Relaxed structures: amorphous Si56La38Mg6 oxide

A learned potential made each cell by melting and quenching, and set its density. DFT then relaxed only the atoms.

A cell of the glass (La10Mg2O49Si16), relaxed in r2SCAN:
77
Lattice="10.3548 0 0 0 10.3548 0 0 0 10.3548" pbc="T T T"
Si 9.898 6.424 0.076
Si 3.649 0.362 0.294
Si 7.026 5.208 0.293
O 4.619 9.464 0.386
O 2.53 5.073 0.471
Si 7.731 2.319 0.676
O 2.098 10.246 0.76
O 7.622 8.564 1.051
O 3.9 1.583 1.344
O 9.101 2.833 1.326
O 10.237 6.399 1.655
O 6.766 1.565 1.782
O 1.394 2.637 1.803
O 6.852 5.492 1.874
O 4.282 6.33 2.053
O 10.294 0.171 2.204
Si 1.488 10.123 2.298
Si 2.813 2.138 2.417
La 8.912 8.444 2.637
La 1.855 5.149 2.661
Si 5.622 6.02 2.844
O 1.66 8.621 2.886
Mg 9.919 2.248 2.977
O 2.307 0.795 3.292
O 3.387 3.331 3.277
Si 6.849 1.215 3.389
O 6.349 7.406 3.461
O 6.634 9.916 3.548
O 4.112 8.868 3.718
O 8.339 1.538 3.925
O 10.312 3.911 3.98
O 5.656 5.041 4.121
Si 5.666 8.734 4.118
Si 2.666 8.269 4.174
O 2.59 6.674 4.392
O 5.872 1.868 4.475
La 7.937 5.323 5.144
O 8.828 7.621 5.12
La 4.39 3.471 5.399
O 2.064 8.892 5.525
Si 0.446 3.827 5.55
O 2.04 4.129 5.645
O 5.716 8.612 5.721
O 9.401 10.079 6.041
O 10.334 2.378 6.137
O 10.091 5.12 6.257
La 7.815 1.556 6.355
Si 9.029 8.57 6.406
La 1.46 0.563 6.516
O 3.612 1.364 6.578
O 7.27 3.723 6.562
La 1.687 6.477 6.675
O 6.383 6.236 6.793
Si 6.198 7.81 7.059
O 10.22 7.991 7.395
O 7.683 8.537 7.385
O 5.984 0.846 7.857
Si 4.549 1.606 7.901
O 4.805 3.203 7.864
Mg 6.156 4.593 8.022
O 2.897 5.44 8.325
O 5.31 8.15 8.336
O 0.467 10.226 8.637
O 2.069 8.073 8.718
Si 0.576 8.622 8.784
O 1.467 3.206 9.054
O 3.63 1.011 9.162
Si 1.891 4.71 9.388
O 0.491 5.625 9.376
O 5.862 5.717 9.676
La 6.791 9.627 9.673
O 8.172 1.278 9.863
La 3.931 7.051 10.039
O 10.031 8.032 10.01
O 8.417 5.847 10.128
La 0.294 1.692 10.19
O 6.991 3.595 10.34

A cell of the glass (La12MgO51Si16), relaxed in r2SCAN:
80
Lattice="10.5511 0 0 0 10.5511 0 0 0 10.5511" pbc="T T T"
Si 6.568 1.659 0.226
O 7.665 2.835 0.227
Si 3.603 2.347 0.503
O 9.953 7.082 0.644
La 1.093 10.242 0.653
O 5.202 2.357 0.801
O 2.808 3.66 1.044
La 7.433 5.486 1.094
La 1.589 5.942 1.129
O 7.05 0.472 1.229
O 2.837 1.141 1.288
La 6.127 8.829 1.375
O 0.139 1.726 1.585
O 9.917 9.401 2.018
O 9.182 4.292 2.059
Si 9.723 7.779 2.118
O 3.143 7.162 2.29
O 5.679 6.455 2.355
Mg 1.798 2.617 2.522
O 8.232 7.442 2.679
La 8.908 0.856 2.905
O 0.364 7.119 2.995
Si 4.335 6.693 3.227
O 0.957 4.389 3.3
Si 9.901 4.204 3.491
O 7.008 1.846 4.148
O 3.805 5.348 4.07
O 9.687 2.763 4.282
O 2.439 2.051 4.401
O 4.774 7.765 4.406
O 6.921 9.764 4.484
O 9.27 5.233 4.635
O 10.274 0.116 4.84
O 4.696 0.675 4.884
La 7.407 7.331 4.918
Si 6.371 0.625 4.972
O 6.263 5.137 5.015
La 0.779 6.359 5.197
Si 3.708 1.909 5.348
Si 4.718 4.875 5.33
O 4.525 3.272 5.599
O 9.576 8.1 5.591
O 1.532 8.765 5.586
Si 0.016 9.367 5.749
La 7.714 3.392 5.812
La 0.628 2.075 6.128
La 3.807 9.049 6.061
O 6.688 1.099 6.539
O 4.135 5.769 6.583
O 3.119 1.329 6.803
O 1.06 4.289 6.875
O 7.38 6.626 7.297
O 10.482 9.972 7.302
O 5.424 9.669 7.501
O 9.221 1.806 7.616
O 6.656 3.994 7.623
O 0.484 6.62 7.719
Si 6.544 0.158 7.914
O 8.015 9.954 8.034
Si 9.408 0.292 8.184
Si 1.128 5.222 8.225
Si 4.01 6.104 8.174
O 3.649 7.713 8.21
Si 6.863 5.425 8.279
Si 2.703 1.207 8.431
O 1.206 1.73 8.515
O 2.771 10.138 8.706
O 2.713 5.362 8.76
O 5.381 5.814 8.967
La 9.033 7.546 8.981
O 6.353 1.043 9.251
O 3.607 2.077 9.42
O 8.047 5.343 9.396
Si 3.277 8.737 9.482
O 0.438 4.729 9.6
O 9.809 0.231 9.739
La 9.856 2.798 10.136
O 1.984 8.173 10.263
O 4.487 9.072 10.431
O 7.333 7.683 10.545

A cell of the glass (La10Mg2O49Si16), relaxed in r2SCAN:
77
Lattice="10.3548 0 0 0 10.3548 0 0 0 10.3548" pbc="T T T"
O 5.81 1.401 0.081
La 8.146 1.791 0.146
O 1.707 9.317 0.375
O 1.842 6.636 0.501
Si 2.703 8.066 0.473
O 5.039 4.638 0.606
O 9.324 8.142 0.619
O 0.527 1.638 0.693
Si 0.78 3.168 1.1
Mg 7.298 8.309 1.094
O 7.128 6.292 1.202
O 9.747 3.797 1.586
O 7.097 3.571 1.681
Si 6.238 5.012 1.66
O 8.058 10.349 1.706
La 4.385 2.507 1.76
O 3.627 8.207 1.811
Mg 1.163 0.159 1.879
La 9.684 6.213 1.885
O 1.978 3.176 2.216
O 2.997 0.383 2.622
Si 3.735 9.354 3.002
O 8.205 8.195 3.088
O 5.361 9.657 3.146
Si 8.661 9.814 3.097
O 5.796 5.059 3.244
O 1.142 5.487 3.212
O 10.255 9.956 3.328
Si 1.76 4.08 3.615
O 5.736 1.909 3.677
La 7.792 3.616 3.972
O 8.56 5.833 4.053
Si 6.052 0.387 4.192
O 7.699 0.167 4.253
O 3.231 3.997 4.264
O 3.115 8.638 4.312
O 0.652 3.105 4.413
Si 8.13 7.32 4.553
La 4.442 6.423 5.011
O 6.658 7.455 5.171
O 9.192 8.125 5.471
La 1.114 8.78 5.549
O 5.46 0.259 5.667
La 4.46 2.654 5.889
O 2.084 6.517 5.856
Si 0.607 2.689 5.996
O 6.888 3.057 6.069
O 1.252 1.286 6.446
O 9.383 2.802 6.366
O 4.788 4.844 6.591
O 1.519 3.879 6.699
Si 1.418 5.505 6.888
O 10.182 5.844 6.998
Si 7.951 2.428 7.149
La 6.909 9.117 7.057
O 4.779 7.911 7.163
O 7.821 0.867 7.428
O 2.362 9.168 7.61
O 7.737 6.219 8.103
Si 3.844 8.754 8.141
O 4.888 2.474 8.174
Si 9.295 6.448 8.217
O 9.604 8.072 8.303
O 2.103 5.765 8.358
La 5.919 4.808 8.545
O 4.661 10.175 8.488
O 7.836 3.23 8.57
La 1.428 0.639 8.894
Si 4.705 1.288 9.255
O 9.631 0.06 9.441
O 7.396 8.978 9.524
O 10.061 5.807 9.568
O 3.712 7.959 9.567
Si 9.026 8.934 9.601
Si 1.327 5.565 9.739
O 3.298 1.522 10.043
O 1.445 4.028 10.224

A cell of the glass (La12Mg2O52Si16), relaxed in r2SCAN:
82
Lattice="10.6113 0 0 0 10.6113 0 0 0 10.6113" pbc="T T T"
O 8.824 5.431 0.073
Si 8.734 3.828 0.204
O 10.207 3.168 0.543
Si 0.752 1.941 0.554
Si 3.648 3.1 0.611
O 6.014 5.643 1.031
O 2.203 2.482 1.136
La 7.634 7.6 1.176
O 7.514 3.39 1.338
O 5.742 8.994 1.281
Si 4.245 9.592 1.273
O 0.069 0.73 1.394
O 0.91 5.73 1.563
O 3.061 8.434 1.62
O 4.773 3.419 1.866
Si 6.203 4.305 1.881
O 8.314 9.869 2.01
La 6.521 0.801 2.083
O 4.279 0.288 2.157
Si 9.681 0.058 2.49
Si 0.527 5.073 2.946
O 0.511 3.436 3.171
O 9.55 5.463 3.313
O 8.925 1.205 3.381
O 10.432 9.559 3.369
O 6.463 4.448 3.459
O 7.846 7.463 3.722
La 1.661 8.14 3.729
O 1.503 5.706 4.076
La 4.168 4.849 4.328
La 8.506 3.278 4.375
O 1.136 1.149 4.47
Si 1.191 2.759 4.544
Si 8.914 6.519 4.466
O 2.663 3.311 4.777
O 6.661 1.255 4.998
O 3.671 7.104 4.956
O 10.098 7.446 5.075
La 8.34 9.528 5.051
O 2.043 9.466 5.448
Si 1.104 0.106 5.739
O 0.072 3.232 5.655
O 8.529 5.465 5.652
O 5.405 3.45 6.083
O 10.173 10.308 6.157
Si 6.432 2.118 6.35
La 0.562 5.602 6.443
O 7.892 2.835 6.639
Si 3.659 7.086 6.582
O 4.279 5.533 6.805
O 7.405 8.229 6.85
O 1.556 0.865 7.1
O 2.19 7.046 7.236
O 4.7 8.147 7.235
Si 4.617 4.045 7.452
O 5.756 1.503 7.678
O 3.318 3.217 7.81
La 10.085 2.128 7.876
Si 6.191 8.206 7.934
La 8.056 5.428 8.135
O 9.957 6.837 8.148
O 0.019 4.315 8.315
O 8.634 0.229 8.366
La 10.273 8.968 8.436
La 3.426 0.993 8.458
O 5.671 4.272 8.669
O 6.2 9.611 8.762
O 6.352 6.94 8.963
Mg 6.336 2.393 9.387
O 8.178 3.232 9.422
Si 7.567 10.24 9.43
O 1.028 1.456 9.66
La 1.186 5.611 9.934
O 3.374 7.013 9.943
Mg 4.891 5.78 9.958
O 8.406 8.952 10.023
O 1.14 8.283 10.202
O 4.505 2.082 10.304
O 3.557 9.717 10.324
O 7.058 0.793 10.438
O 3.34 4.509 10.534
Si 2.694 8.298 10.558

A cell of the glass (La10Mg2O49Si16), relaxed in r2SCAN:
77
Lattice="10.3548 0 0 0 10.3548 0 0 0 10.3548" pbc="T T T"
Mg 6.778 1.486 0.007
Si 10.172 0.618 0.313
O 8.889 1.606 0.279
La 2.72 3.318 0.256
O 1.22 1.377 0.607
La 9.261 7.475 0.746
O 3.39 9.806 1.038
Si 4.367 0.681 1.347
O 7.3 8.327 1.401
O 9.988 9.782 1.441
O 6.614 2.688 1.547
O 3.275 5.483 1.544
O 6.176 5.463 1.519
O 8.628 4.193 1.662
O 1.36 7.398 1.671
O 5.85 0.175 1.845
O 0.776 4.826 1.799
Si 6.967 4.176 2.028
Si 1.901 5.989 2.222
O 3.696 1.854 2.349
Si 6.362 9.031 2.476
Si 9.736 4.817 2.708
La 1.647 9.509 2.672
O 5.071 8.146 2.859
O 9.31 6.311 3.07
La 7.623 1.69 3.565
O 6.849 4.068 3.647
La 5.104 5.873 3.839
O 7.134 9.618 3.813
Si 3.26 1.66 3.945
O 9.972 3.767 3.915
O 2.086 5.889 3.857
O 1.681 2.086 3.995
O 3.413 0.091 4.178
O 1.041 8.192 4.538
Si 0.39 2.664 4.846
O 4.235 2.574 4.865
O 6.442 7.086 4.994
O 9.601 1.548 5.08
Si 2.015 7.041 5.095
O 3.585 7.347 5.273
La 8.629 7.653 5.263
La 5.098 9.072 5.415
O 6.648 1.697 5.677
Si 5.156 2.132 6.185
O 1 3.326 6.185
O 1.452 6.417 6.492
O 4.517 0.837 6.89
O 6.961 9.18 6.867
O 9.609 9.271 6.896
O 8.582 6.204 6.968
O 5.223 3.47 7.094
La 8.463 0.979 7.334
O 1.849 9.334 7.532
Si 0.941 3.302 7.819
Si 0.367 9.027 8.021
Si 1.523 6.365 8.129
O 9.832 2.774 8.254
O 6.378 5.519 8.36
Si 7.905 6.179 8.393
O 2.154 2.439 8.461
Si 5.801 3.978 8.535
O 1.114 4.805 8.501
Si 6.652 8.995 8.452
O 0.375 7.484 8.673
La 3.284 0.128 8.755
O 5.095 8.688 8.772
O 2.885 6.672 8.893
O 7.003 2.993 9.005
O 7.564 7.706 9.004
O 7.149 0.019 9.119
O 10.27 10.09 9.228
O 4.591 4.251 9.569
O 8.721 5.508 9.614
Mg 8.812 3.513 9.842
La 4.751 6.65 10.2
O 4.587 1.513 10.332

A cell of the glass (La12MgO53Si17), relaxed in r2SCAN:
83
Lattice="10.6708 0 0 0 10.6708 0 0 0 10.6708" pbc="T T T"
O 9.332 0.333 0.065
Si 5.672 7.596 0.203
Si 10.424 9.934 0.568
O 6.124 0.911 0.673
La 8.798 6.237 0.809
O 5.189 8.986 0.923
O 1.636 3.149 1.12
O 4.266 3.728 1.376
O 5.573 6.52 1.392
O 9.539 8.762 1.371
O 0.341 6.082 1.607
La 10.33 2.177 1.662
O 0.683 10.614 1.697
Si 2.886 3.492 2.101
Si 6.645 0.851 2.188
O 7.69 2.13 2.314
O 8.814 4.442 2.516
O 2.534 7.505 2.458
O 7.516 10.174 2.583
Si 1.517 6.224 2.655
Si 8.608 8.947 2.751
O 2.371 4.829 2.987
O 7.906 7.515 2.971
La 4.838 7.879 3.051
O 3.065 2.272 3.202
Si 7.692 3.514 3.176
O 5.543 1.138 3.324
O 3.476 10.272 3.38
O 6.285 4.219 3.482
La 1.419 9.241 3.684
Si 3.978 1.069 3.811
O 10.414 1.562 3.991
O 9.611 9.198 4.002
O 0.859 6.609 4.14
O 8.349 3.144 4.637
La 9.241 5.957 4.573
O 4.591 6.087 4.557
Si 5.668 4.945 4.839
Si 9.941 2.64 5.082
O 0.06 4.046 5.086
O 3.944 1.275 5.431
O 4.857 3.726 5.597
O 2.609 8.488 5.594
La 2.189 5.204 5.693
O 6.967 5.395 5.704
La 9.187 10.25 6.111
O 6.918 0.373 6.397
O 9.52 1.893 6.454
Si 4.043 2.539 6.467
O 9.659 6.728 6.679
La 7.166 2.75 6.813
O 2.61 3.153 6.841
O 4.933 9.112 6.787
Si 3.445 8.468 6.941
O 7.536 8.731 7.118
Si 6.333 9.817 7.295
O 3.558 6.86 7.39
O 0.214 10.09 7.561
O 5.013 2.262 7.704
O 0.861 5.102 7.699
O 8.499 4.247 7.979
Si 10.592 6.373 7.986
La 7.498 6.505 8.023
O 0.973 7.593 8.158
O 2.725 9.356 8.188
O 5.503 5.295 8.408
Si 1.08 9.147 8.482
Si 4.151 6.113 8.753
O 6.144 10.256 8.845
O 7.599 2.208 9.177
La 1.62 3.348 9.208
O 9.616 6.389 9.268
O 3.216 5.011 9.442
Si 8.519 3.55 9.454
O 4.531 7.413 9.677
O 3.352 1.833 9.884
Mg 7.516 0.453 9.981
O 9.97 3.253 10.109
La 5.263 3.4 10.102
O 0.772 9.387 10.075
La 4.083 10.47 10.082
O 7.135 7.58 10.194
O 7.59 4.47 10.429
